Relaxed structures from a DFT study of the Cu adatom on Al-terminated C2/m CuAl(110)

They can include metastable forms and reference structures, such as a clean host or a free molecule. Learned potentials proposed many of the starting structures, and made any amorphous part.

A slab (Al39Cu34), relaxed in r2SCAN with the first 33 atoms held:
73
Lattice="10.0351 5.7622 0 -8.9345 5.7622 0 0 0 24" pbc="T T F"
Cu -4.288 2.912 6.5
Cu 2.035 2.912 6.5
Cu -0.576 8.674 6.5
Al -2.023 4.422 6.949
Al 4.3 4.422 6.949
Al 1.688 10.184 6.949
Al -2.507 1.618 7.41
Al -5.118 7.38 7.41
Al 1.205 7.38 7.41
Al -5.601 4.576 7.87
Al 0.722 4.576 7.87
Al 7.045 4.576 7.87
Cu -3.337 6.087 8.319
Cu 2.986 6.087 8.319
Cu 9.309 6.087 8.319
Al 1.253 1.687 8.703
Al -1.358 7.449 8.703
Al 4.965 7.449 8.703
Cu -3.384 3.515 8.879
Cu 2.939 3.515 8.879
Cu 0.328 9.277 8.879
Cu -7.628 4.92 9.288
Cu -1.304 4.92 9.288
Cu 5.019 4.92 9.288
Cu -5.548 6.326 9.696
Cu 0.775 6.326 9.696
Cu 7.098 6.326 9.696
Al -1.251 2.392 9.873
Al -3.862 8.154 9.873
Al 2.461 8.154 9.873
Cu -5.595 3.753 10.257
Cu 0.728 3.753 10.257
Cu -1.883 9.516 10.257
Al -3.342 5.248 10.689
Al 3.002 5.265 10.736
Al 0.432 11.039 10.717
Al -3.794 2.452 11.176
Al 2.525 2.454 11.195
Al -0.075 8.216 11.197
Al -6.871 5.433 11.716
Al -0.549 5.424 11.674
Al 5.737 5.464 11.69
Cu -4.627 6.919 12.074
Cu 1.669 6.881 12.108
Cu 8.025 6.906 12.072
Al 3.697 8.278 12.34
Al -0.019 2.556 12.395
Al -2.595 8.322 12.38
Cu -0.927 10.165 12.565
Cu -4.621 4.319 12.662
Cu 1.675 4.341 12.656
Cu -2.592 5.759 12.965
Cu 3.705 5.77 13.167
Cu 1.103 11.492 13.162
Cu 1.951 1.452 13.577
Al -2.487 3.153 13.618
Cu -0.616 7.133 13.625
Cu 5.688 7.238 13.6
Al 3.826 3.175 13.698
Al 1.179 8.942 13.673
Cu -6.786 4.448 14.046
Cu 5.798 4.553 14.01
Cu -0.524 4.526 14.114
Al 7.723 6.048 14.522
Al -4.968 6.122 14.498
Al 1.46 6.074 14.566
Cu -3.075 7.641 14.669
Al -0.292 1.782 14.995
Al 3.447 7.682 14.969
Al -1.214 9.156 14.968
Al 1.551 3.491 15.13
Al -4.649 3.562 15.233
Al -2.568 5.288 15.406

A slab (Al39Cu34), relaxed in r2SCAN with the first 33 atoms held:
73
Lattice="10.0351 5.7622 0 -8.9345 5.7622 0 0 0 24" pbc="T T F"
Cu -4.288 2.912 6.5
Cu 2.035 2.912 6.5
Cu -0.576 8.674 6.5
Al -2.023 4.422 6.949
Al 4.3 4.422 6.949
Al 1.688 10.184 6.949
Al -2.507 1.618 7.41
Al -5.118 7.38 7.41
Al 1.205 7.38 7.41
Al -5.601 4.576 7.87
Al 0.722 4.576 7.87
Al 7.045 4.576 7.87
Cu -3.337 6.087 8.319
Cu 2.986 6.087 8.319
Cu 9.309 6.087 8.319
Al 1.253 1.687 8.703
Al -1.358 7.449 8.703
Al 4.965 7.449 8.703
Cu -3.384 3.515 8.879
Cu 2.939 3.515 8.879
Cu 0.328 9.277 8.879
Cu -7.628 4.92 9.288
Cu -1.304 4.92 9.288
Cu 5.019 4.92 9.288
Cu -5.548 6.326 9.696
Cu 0.775 6.326 9.696
Cu 7.098 6.326 9.696
Al -1.251 2.392 9.873
Al -3.862 8.154 9.873
Al 2.461 8.154 9.873
Cu -5.595 3.753 10.257
Cu 0.728 3.753 10.257
Cu -1.883 9.516 10.257
Al -3.332 5.254 10.702
Al 3.014 5.258 10.731
Al 0.417 11.027 10.721
Al 2.523 2.445 11.19
Al -3.784 2.457 11.181
Al -0.08 8.212 11.175
Al -6.891 5.429 11.699
Al -0.546 5.436 11.671
Al 5.742 5.455 11.695
Cu -4.64 6.901 12.104
Cu 1.681 6.885 12.085
Cu 8.023 6.9 12.088
Al 3.709 8.275 12.339
Al -0.02 2.56 12.4
Al -2.616 8.323 12.365
Cu -4.627 4.325 12.636
Cu 1.671 4.351 12.624
Cu -0.931 10.136 12.591
Cu -2.577 5.809 12.995
Cu 3.705 5.747 13.169
Cu 1.101 11.5 13.155
Cu 1.962 1.436 13.593
Cu -0.615 7.205 13.582
Cu 5.672 7.226 13.572
Al 1.214 8.947 13.605
Al -2.506 3.153 13.68
Al 3.812 3.172 13.657
Cu -6.795 4.449 14.021
Cu 5.821 4.492 14.017
Cu -0.538 4.545 14.071
Al -4.98 6.068 14.533
Al 1.418 6.084 14.531
Al 7.692 6.092 14.52
Al -0.295 1.788 14.996
Al -2.892 7.584 14.958
Al 3.411 7.647 14.959
Al -1.027 9.291 15.046
Al 1.535 3.513 15.084
Al -4.714 3.498 15.242
Cu -2.863 5.049 15.259

A slab (Al39Cu34), relaxed in r2SCAN with the first 33 atoms held:
73
Lattice="10.0351 5.7622 0 -8.9345 5.7622 0 0 0 24" pbc="T T F"
Cu -4.288 2.912 6.5
Cu 2.035 2.912 6.5
Cu -0.576 8.674 6.5
Al -2.023 4.422 6.949
Al 4.3 4.422 6.949
Al 1.688 10.184 6.949
Al -2.507 1.618 7.41
Al -5.118 7.38 7.41
Al 1.205 7.38 7.41
Al -5.601 4.576 7.87
Al 0.722 4.576 7.87
Al 7.045 4.576 7.87
Cu -3.337 6.087 8.319
Cu 2.986 6.087 8.319
Cu 9.309 6.087 8.319
Al 1.253 1.687 8.703
Al -1.358 7.449 8.703
Al 4.965 7.449 8.703
Cu -3.384 3.515 8.879
Cu 2.939 3.515 8.879
Cu 0.328 9.277 8.879
Cu -7.628 4.92 9.288
Cu -1.304 4.92 9.288
Cu 5.019 4.92 9.288
Cu -5.548 6.326 9.696
Cu 0.775 6.326 9.696
Cu 7.098 6.326 9.696
Al -1.251 2.392 9.873
Al -3.862 8.154 9.873
Al 2.461 8.154 9.873
Cu -5.595 3.753 10.257
Cu 0.728 3.753 10.257
Cu -1.883 9.516 10.257
Al -3.318 5.264 10.733
Al 3.017 5.268 10.724
Al 0.371 11.02 10.679
Al 2.533 2.458 11.15
Al -0.076 8.215 11.19
Al 6.224 8.214 11.187
Al -6.877 5.401 11.644
Al -0.582 5.456 11.687
Al 5.753 5.45 11.685
Cu -4.627 6.922 12.098
Cu 1.693 6.896 12.105
Cu 8.008 6.915 12.073
Al -2.604 8.313 12.37
Al 3.689 8.326 12.412
Al -0.033 2.523 12.529
Cu -4.679 4.382 12.64
Cu 1.667 4.351 12.597
Cu -0.929 10.128 12.606
Cu 1.124 11.491 12.982
Cu -2.622 5.812 13.136
Cu 3.713 5.759 13.144
Cu 2.091 1.436 13.401
Al -2.558 3.262 13.575
Cu -0.609 7.206 13.618
Cu 5.705 7.184 13.583
Al 3.791 3.25 13.66
Al 1.205 8.955 13.652
Cu 5.849 4.532 14.02
Cu -0.548 4.609 14.029
Cu -6.868 4.569 14.109
Al 7.872 6.114 14.512
Al 1.436 5.994 14.555
Al -4.923 6.083 14.565
Al 1.334 3.291 14.984
Al 3.414 7.544 15.007
Al -2.955 7.66 14.97
Cu -0.887 2.344 15.124
Al -4.779 3.488 15.096
Al -1.041 9.295 15.095
Al 0.704 0.57 15.291

A slab (Al39Cu34), relaxed in r2SCAN with the first 33 atoms held:
73
Lattice="10.0351 5.7622 0 -8.9345 5.7622 0 0 0 24" pbc="T T F"
Cu -4.288 2.912 6.5
Cu 2.035 2.912 6.5
Cu -0.576 8.674 6.5
Al -2.023 4.422 6.949
Al 4.3 4.422 6.949
Al 1.688 10.184 6.949
Al -2.507 1.618 7.41
Al -5.118 7.38 7.41
Al 1.205 7.38 7.41
Al -5.601 4.576 7.87
Al 0.722 4.576 7.87
Al 7.045 4.576 7.87
Cu -3.337 6.087 8.319
Cu 2.986 6.087 8.319
Cu 9.309 6.087 8.319
Al 1.253 1.687 8.703
Al -1.358 7.449 8.703
Al 4.965 7.449 8.703
Cu -3.384 3.515 8.879
Cu 2.939 3.515 8.879
Cu 0.328 9.277 8.879
Cu -7.628 4.92 9.288
Cu -1.304 4.92 9.288
Cu 5.019 4.92 9.288
Cu -5.548 6.326 9.696
Cu 0.775 6.326 9.696
Cu 7.098 6.326 9.696
Al -1.251 2.392 9.873
Al -3.862 8.154 9.873
Al 2.461 8.154 9.873
Cu -5.595 3.753 10.257
Cu 0.728 3.753 10.257
Cu -1.883 9.516 10.257
Al -3.301 5.269 10.733
Al 3.014 5.253 10.718
Al 0.416 11.026 10.728
Al -3.782 2.442 11.167
Al 2.518 2.423 11.165
Al -0.085 8.211 11.172
Al -6.89 5.437 11.702
Al -0.578 5.449 11.706
Al 5.746 5.446 11.68
Cu -4.635 6.896 12.13
Cu 1.687 6.904 12.063
Cu 8.025 6.891 12.095
Al 0.027 2.498 12.349
Al 3.72 8.275 12.347
Al -2.602 8.294 12.358
Cu -4.629 4.315 12.597
Cu 1.668 4.357 12.6
Cu -0.922 10.117 12.598
Cu 3.702 5.801 13.124
Cu -2.611 5.761 13.179
Cu 1.11 11.507 13.176
Al 3.812 3.321 13.441
Cu 2.014 1.395 13.609
Al -2.502 3.196 13.61
Cu -0.652 7.211 13.599
Cu 5.715 7.189 13.563
Al 1.195 8.944 13.604
Cu -6.807 4.425 14.011
Cu -0.468 4.448 14.037
Cu 5.842 4.526 14.009
Al -4.849 5.891 14.526
Al 1.375 6.102 14.486
Al 7.748 6.083 14.534
Al -0.299 1.889 14.946
Al 3.365 7.609 14.952
Al -3.005 7.673 14.959
Al -4.718 3.391 15.128
Al -1.038 9.275 15.07
Al 1.613 3.592 15.166
Cu 3.54 2.208 15.564

A slab (Al39Cu34), relaxed in r2SCAN with the first 33 atoms held:
73
Lattice="10.0351 5.7622 0 -8.9345 5.7622 0 0 0 24" pbc="T T F"
Cu -4.288 2.912 6.5
Cu 2.035 2.912 6.5
Cu -0.576 8.674 6.5
Al -2.023 4.422 6.949
Al 4.3 4.422 6.949
Al 1.688 10.184 6.949
Al -2.507 1.618 7.41
Al -5.118 7.38 7.41
Al 1.205 7.38 7.41
Al -5.601 4.576 7.87
Al 0.722 4.576 7.87
Al 7.045 4.576 7.87
Cu -3.337 6.087 8.319
Cu 2.986 6.087 8.319
Cu 9.309 6.087 8.319
Al 1.253 1.687 8.703
Al -1.358 7.449 8.703
Al 4.965 7.449 8.703
Cu -3.384 3.515 8.879
Cu 2.939 3.515 8.879
Cu 0.328 9.277 8.879
Cu -7.628 4.92 9.288
Cu -1.304 4.92 9.288
Cu 5.019 4.92 9.288
Cu -5.548 6.326 9.696
Cu 0.775 6.326 9.696
Cu 7.098 6.326 9.696
Al -1.251 2.392 9.873
Al -3.862 8.154 9.873
Al 2.461 8.154 9.873
Cu -5.595 3.753 10.257
Cu 0.728 3.753 10.257
Cu -1.883 9.516 10.257
Al 3 5.247 10.737
Al -3.289 5.26 10.714
Al 0.404 11.01 10.741
Al 2.491 2.404 11.111
Al -3.787 2.453 11.182
Al -0.105 8.201 11.205
Al -6.899 5.447 11.688
Al -0.534 5.404 11.706
Al 5.745 5.454 11.669
Cu -4.605 6.909 12.043
Cu 1.678 6.916 12.107
Cu 8.005 6.875 12.088
Al 0.002 2.491 12.322
Al 3.705 8.338 12.363
Cu -4.638 4.373 12.591
Al -2.588 8.223 12.569
Cu -0.951 10.105 12.633
Cu 1.684 4.329 12.659
Cu -2.567 5.656 13.096
Cu 3.72 5.884 13.113
Al 3.865 3.367 13.187
Cu -8.92 5.758 13.169
Cu 2.04 1.482 13.521
Cu -0.54 7.112 13.63
Cu 5.755 7.249 13.602
Al -2.418 3.156 13.66
Al 1.175 8.983 13.694
Cu -6.791 4.533 14.024
Cu 5.778 4.663 14.017
Cu -0.392 4.444 14.09
Al 7.837 6.052 14.544
Al -4.807 6.194 14.486
Al 1.503 6.042 14.569
Al -0.135 1.915 14.951
Al -4.691 3.598 15.044
Al 3.425 7.694 14.969
Al -1.375 9.111 15.033
Cu -2.562 7.009 15.114
Al 2.004 3.443 15.254
Al 4.724 2.935 15.669

A slab (Al39Cu34), relaxed in r2SCAN with the first 33 atoms held:
73
Lattice="10.0351 5.7622 0 -8.9345 5.7622 0 0 0 24" pbc="T T F"
Cu -4.288 2.912 6.5
Cu 2.035 2.912 6.5
Cu -0.576 8.674 6.5
Al -2.023 4.422 6.949
Al 4.3 4.422 6.949
Al 1.688 10.184 6.949
Al -2.507 1.618 7.41
Al -5.118 7.38 7.41
Al 1.205 7.38 7.41
Al -5.601 4.576 7.87
Al 0.722 4.576 7.87
Al 7.045 4.576 7.87
Cu -3.337 6.087 8.319
Cu 2.986 6.087 8.319
Cu 9.309 6.087 8.319
Al 1.253 1.687 8.703
Al -1.358 7.449 8.703
Al 4.965 7.449 8.703
Cu -3.384 3.515 8.879
Cu 2.939 3.515 8.879
Cu 0.328 9.277 8.879
Cu -7.628 4.92 9.288
Cu -1.304 4.92 9.288
Cu 5.019 4.92 9.288
Cu -5.548 6.326 9.696
Cu 0.775 6.326 9.696
Cu 7.098 6.326 9.696
Al -1.251 2.392 9.873
Al -3.862 8.154 9.873
Al 2.461 8.154 9.873
Cu -5.595 3.753 10.257
Cu 0.728 3.753 10.257
Cu -1.883 9.516 10.257
Al -3.324 5.276 10.737
Al 3.022 5.272 10.717
Al 0.377 11.019 10.69
Al -3.786 2.454 11.183
Al 2.518 2.451 11.155
Al -0.08 8.223 11.174
Al -6.878 5.368 11.637
Al -0.616 5.482 11.646
Al 5.746 5.467 11.673
Cu -4.633 6.926 12.134
Cu 1.693 6.913 12.077
Cu 8.029 6.91 12.099
Al -2.63 8.321 12.431
Al 3.727 8.286 12.398
Al -0.028 2.515 12.609
Cu -4.662 4.338 12.61
Cu 1.637 4.393 12.563
Cu -0.938 10.111 12.601
Cu 1.131 11.457 13.024
Cu 3.713 5.823 13.132
Cu -2.638 5.841 13.188
Cu 2.086 1.358 13.345
Cu -0.591 7.204 13.534
Al -2.509 3.255 13.602
Al 3.696 3.379 13.611
Cu 5.803 7.17 13.615
Al 1.179 8.94 13.659
Cu -0.555 4.647 13.957
Cu 5.835 4.588 14.001
Cu -6.856 4.492 14.078
Al -4.828 5.859 14.549
Al 1.406 6.036 14.531
Al 7.989 6.073 14.525
Al 1.202 3.394 15.031
Al 3.355 7.587 14.997
Al -1.146 9.189 15.041
Al -4.72 3.356 15.132
Al -3.315 7.868 15.102
Al 0.628 0.777 15.259
Cu 3.055 1.978 15.561

A slab (Al39Cu34), relaxed in r2SCAN with the first 33 atoms held:
73
Lattice="10.0351 5.7622 0 -8.9345 5.7622 0 0 0 24" pbc="T T F"
Cu -4.288 2.912 6.5
Cu 2.035 2.912 6.5
Cu -0.576 8.674 6.5
Al -2.023 4.422 6.949
Al 4.3 4.422 6.949
Al 1.688 10.184 6.949
Al -2.507 1.618 7.41
Al -5.118 7.38 7.41
Al 1.205 7.38 7.41
Al -5.601 4.576 7.87
Al 0.722 4.576 7.87
Al 7.045 4.576 7.87
Cu -3.337 6.087 8.319
Cu 2.986 6.087 8.319
Cu 9.309 6.087 8.319
Al 1.253 1.687 8.703
Al -1.358 7.449 8.703
Al 4.965 7.449 8.703
Cu -3.384 3.515 8.879
Cu 2.939 3.515 8.879
Cu 0.328 9.277 8.879
Cu -7.628 4.92 9.288
Cu -1.304 4.92 9.288
Cu 5.019 4.92 9.288
Cu -5.548 6.326 9.696
Cu 0.775 6.326 9.696
Cu 7.098 6.326 9.696
Al -1.251 2.392 9.873
Al -3.862 8.154 9.873
Al 2.461 8.154 9.873
Cu -5.595 3.753 10.257
Cu 0.728 3.753 10.257
Cu -1.883 9.516 10.257
Al -3.323 5.25 10.732
Al 3.027 5.254 10.743
Al 0.406 11.013 10.733
Al 2.537 2.459 11.116
Al -0.067 8.214 11.179
Al 6.224 8.211 11.194
Al -6.896 5.395 11.696
Al 5.771 5.425 11.713
Al -0.589 5.467 11.658
Cu -4.642 6.892 12.059
Cu 1.694 6.865 12.098
Cu 8.013 6.908 12.055
Al -2.606 8.276 12.32
Al -0.062 2.544 12.445
Al 3.7 8.293 12.427
Cu -4.678 4.357 12.649
Cu -0.897 10.067 12.646
Cu 1.697 4.297 12.655
Cu 0.023 0.029 13.119
Cu 3.721 5.731 13.186
Cu -2.65 5.787 13.156
Cu 2.066 1.55 13.325
Al -2.492 3.203 13.627
Al 3.837 3.23 13.612
Cu -0.633 7.206 13.58
Cu 5.726 7.18 13.615
Al 1.215 8.886 13.645
Cu 5.89 4.466 14.038
Cu -0.56 4.634 13.97
Cu -6.882 4.51 14.192
Al 7.826 6.113 14.43
Al 1.408 5.98 14.54
Al -4.944 6.116 14.52
Al -2.922 7.667 14.941
Al 0.958 3.109 15.019
Al 3.416 7.513 15.03
Al -4.757 3.474 15.077
Al -0.983 9.268 15.224
Cu -7.251 6.634 15.549
Al 1.049 10.81 15.643

A slab (Al39Cu34), relaxed in r2SCAN with the first 33 atoms held:
73
Lattice="10.0351 5.7622 0 -8.9345 5.7622 0 0 0 24" pbc="T T F"
Cu -4.288 2.912 6.5
Cu 2.035 2.912 6.5
Cu -0.576 8.674 6.5
Al -2.023 4.422 6.949
Al 4.3 4.422 6.949
Al 1.688 10.184 6.949
Al -2.507 1.618 7.41
Al -5.118 7.38 7.41
Al 1.205 7.38 7.41
Al -5.601 4.576 7.87
Al 0.722 4.576 7.87
Al 7.045 4.576 7.87
Cu -3.337 6.087 8.319
Cu 2.986 6.087 8.319
Cu 9.309 6.087 8.319
Al 1.253 1.687 8.703
Al -1.358 7.449 8.703
Al 4.965 7.449 8.703
Cu -3.384 3.515 8.879
Cu 2.939 3.515 8.879
Cu 0.328 9.277 8.879
Cu -7.628 4.92 9.288
Cu -1.304 4.92 9.288
Cu 5.019 4.92 9.288
Cu -5.548 6.326 9.696
Cu 0.775 6.326 9.696
Cu 7.098 6.326 9.696
Al -1.251 2.392 9.873
Al -3.862 8.154 9.873
Al 2.461 8.154 9.873
Cu -5.595 3.753 10.257
Cu 0.728 3.753 10.257
Cu -1.883 9.516 10.257
Al -3.308 5.26 10.739
Al 3.055 5.284 10.72
Al 0.395 11.012 10.714
Al 2.545 2.455 11.184
Al -0.083 8.208 11.171
Al 6.228 8.213 11.187
Al -6.893 5.435 11.685
Al 5.772 5.428 11.719
Al -0.581 5.451 11.714
Cu 8.009 6.909 12.04
Cu -4.641 6.878 12.083
Cu 1.708 6.909 12.069
Al -2.625 8.283 12.343
Al 0.008 2.532 12.371
Al 3.707 8.307 12.398
Cu 1.684 4.407 12.534
Cu -4.654 4.355 12.647
Cu -0.899 10.079 12.648
Cu 0.002 0.03 13.058
Cu 3.717 5.721 13.194
Cu -2.613 5.769 13.182
Cu 2.004 1.412 13.584
Cu -0.63 7.248 13.598
Cu 5.693 7.206 13.601
Al 1.233 8.916 13.596
Al -2.482 3.165 13.654
Al 3.825 3.168 13.66
Cu -0.507 4.506 14.044
Cu 5.884 4.463 14.048
Cu -6.846 4.532 14.106
Al 1.397 6.044 14.52
Al 7.772 6.128 14.451
Al -4.883 6.109 14.554
Cu 1.628 3.564 14.787
Al -0.186 2.007 15.042
Al 3.412 7.573 15.004
Al -2.87 7.688 14.973
Al -4.758 3.514 15.107
Al -0.934 9.327 15.234
Al 1.188 10.904 15.555
